Relaxed surfaces of GaAlO3 (R32)

Miller indices refer to the conventional cell with roughly a = 4.9 Å, c = 13.4 Å. A slab's termination, or an adsorbate's site, needn't be the most stable one. Unless it was free, the lattice is the bulk crystal's, which may come from another functional.

A (0001) slab (6 Al, 6 Ga and 18 O atoms), relaxed in r2SCAN with the first 10 atoms held:
30
Lattice="4.876 0 0 -2.438 4.2227 0 0 0 26.6156" pbc="T T F"
Ga 0 2.815 11.374
O 1.436 0 12.197
O -0.718 1.244 12.197
O 1.72 2.979 12.197
Ga 2.438 1.408 13.021
Al 0 0 13.557
O 3.21 0.071 14.399
O 0.895 1.408 14.399
O 3.21 2.744 14.399
Al 0 2.815 15.242
Ga 0 0 7.663
O 1.756 0.095 7.786
O 3.916 1.473 7.786
O 1.642 2.654 7.786
Ga 0 2.815 8.667
Al 2.438 1.408 8.982
O 0.783 1.453 9.983
O -1.571 2.818 9.983
O 0.788 4.174 9.983
Al 0 0 10.857
Ga 2.438 1.408 15.752
O -0.725 1.547 16.615
O 1.461 2.821 16.615
O -0.735 4.077 16.615
Ga 0 0 17.627
Al 0 2.815 17.914
O 0.746 1.408 18.801
O -1.592 2.872 18.801
O 0.846 4.165 18.801
Al 2.438 1.408 18.933

A (10-14) slab (16 Al, 16 Ga and 48 O atoms), relaxed in r2SCAN:
80
Lattice="7.1481 0 0 0 9.752 0 0 0 24.3465" pbc="T T F"
O 4.026 3.429 6.85
O 7.082 1.582 7.034
Ga 5.25 2.26 7.36
O 4.783 0.436 7.559
O 5.302 5.704 7.584
O 1.377 4.143 7.703
O 1.652 8.962 7.77
Al 3.219 4.582 7.928
Ga 6.786 0.009 7.986
Al 3.148 0.099 8.242
Ga 6.809 4.876 8.167
O 2.847 6.48 8.31
Al 0.928 2.46 8.385
O 2.536 1.68 8.649
Ga 4.714 7.119 8.579
Al 1.282 7.45 8.642
O 6.502 8.014 8.578
O 6.304 3.189 8.765
O 0.35 5.976 9.546
O 0.132 0.975 9.571
O 3.726 4.107 9.577
O 3.824 8.745 9.57
O 1.163 3.15 10.293
O 4.813 1.638 10.433
Ga 3.049 2.471 10.357
O 4.919 6.562 10.419
O 1.283 8.072 10.384
Al 6.437 2.439 10.54
Al 6.615 7.323 10.726
Ga 3.013 7.394 10.883
Al 4.42 0.041 11.136
Ga 0.846 0.108 11.101
Ga 0.869 4.829 11.066
Al 4.381 4.88 11.071
O 6.077 4.135 11.313
O 6.106 8.975 11.34
O 2.603 0.743 11.368
O 2.585 5.659 11.37
O 3.497 3.505 12.081
O 7.094 1.547 12.157
O 0.054 6.423 12.19
O 3.651 8.381 12.266
O 4.563 0.783 12.977
O 1.042 4.099 13.006
O 4.545 5.619 12.978
O 1.071 9.011 13.034
Al 2.728 4.917 13.211
Ga 6.302 4.984 13.245
Al 2.767 0.004 13.275
Ga 6.279 9.705 13.28
Ga 4.135 2.518 13.464
Al 0.533 2.447 13.621
Al 0.711 7.315 13.806
O 2.229 1.686 13.928
O 2.335 6.514 13.914
O 5.865 3.196 13.962
Ga 4.099 7.347 13.989
O 5.985 8.026 14.053
O 6.798 1.1 14.801
O 3.324 3.869 14.777
O 7.016 5.851 14.776
O 3.423 8.983 14.769
O 0.845 8.065 15.582
Al 5.866 2.574 15.704
O 4.612 6.556 15.698
Ga 2.434 2.243 15.767
O 0.646 3.138 15.769
O 4.302 1.604 16.037
Al 6.221 7.336 15.961
Al 4 4.975 16.104
Ga 0.339 0 16.18
Ga 0.362 4.885 16.36
Al 3.929 9.458 16.418
O 5.496 4.086 16.576
O 5.771 9.019 16.644
O 1.846 0.828 16.763
O 2.365 5.312 16.787
Ga 1.898 7.136 16.987
O 0.066 6.458 17.312
O 3.122 8.305 17.496

A (01-15) slab (10 Al, 10 Ga and 30 O atoms), relaxed in r2SCAN with the first 19 atoms held:
50
Lattice="4.876 0 0 2.438 8.3022 0 0 0 24.8912" pbc="T T F"
O 3.333 4.723 10.741
Al 2.438 6.363 10.708
Al 2.438 3.083 10.774
O 6.596 8.138 11.201
O 5.648 3.59 11.45
Ga 2.438 0.412 11.812
Ga 4.876 5.454 11.91
O 3.874 7.084 11.861
O 3.21 2.276 12.272
O 6.596 6.029 12.521
Al 4.876 2.783 12.948
O 0.895 1.143 12.981
Al 2.438 7.805 13.014
O 4.158 4.558 13.441
O 3.21 0.01 13.69
Ga 2.438 1.874 14.15
O 1.436 3.504 14.101
Ga 2.438 5.134 14.052
O 3.21 6.998 14.512
O 2.825 2.694 6.812
O 1.905 6.018 6.905
Ga 2.634 4.381 7.37
Ga 2.299 7.659 7.496
O 0.649 0.977 7.853
O 4.28 5.019 8.051
Al 2.315 1.729 8.188
O 5.5 8.177 8.184
Al 4.772 6.61 8.7
O 1.705 3.461 8.97
O 3.145 7.152 9.243
Ga 4.872 3.965 9.509
O 3.848 2.353 9.562
Ga 4.934 0.844 9.748
O 5.67 5.896 10.055
O 1.755 1.312 10.301
O 4.161 2.409 14.755
Al 4.821 7.362 15.107
O 5.779 5.853 15.22
Al 4.873 4.264 15.256
O 1.851 0.974 15.667
O 3.226 4.675 15.923
Ga 5.043 1.673 16.227
O 5.564 3.373 16.709
O 4.316 0.086 16.84
Ga 2.707 6.523 16.905
O 4.4 7.3 17.03
Al 2.683 0.603 17.279
Al 2.305 3.842 17.349
O 2.891 2.227 17.812
O 2.158 5.378 18.157
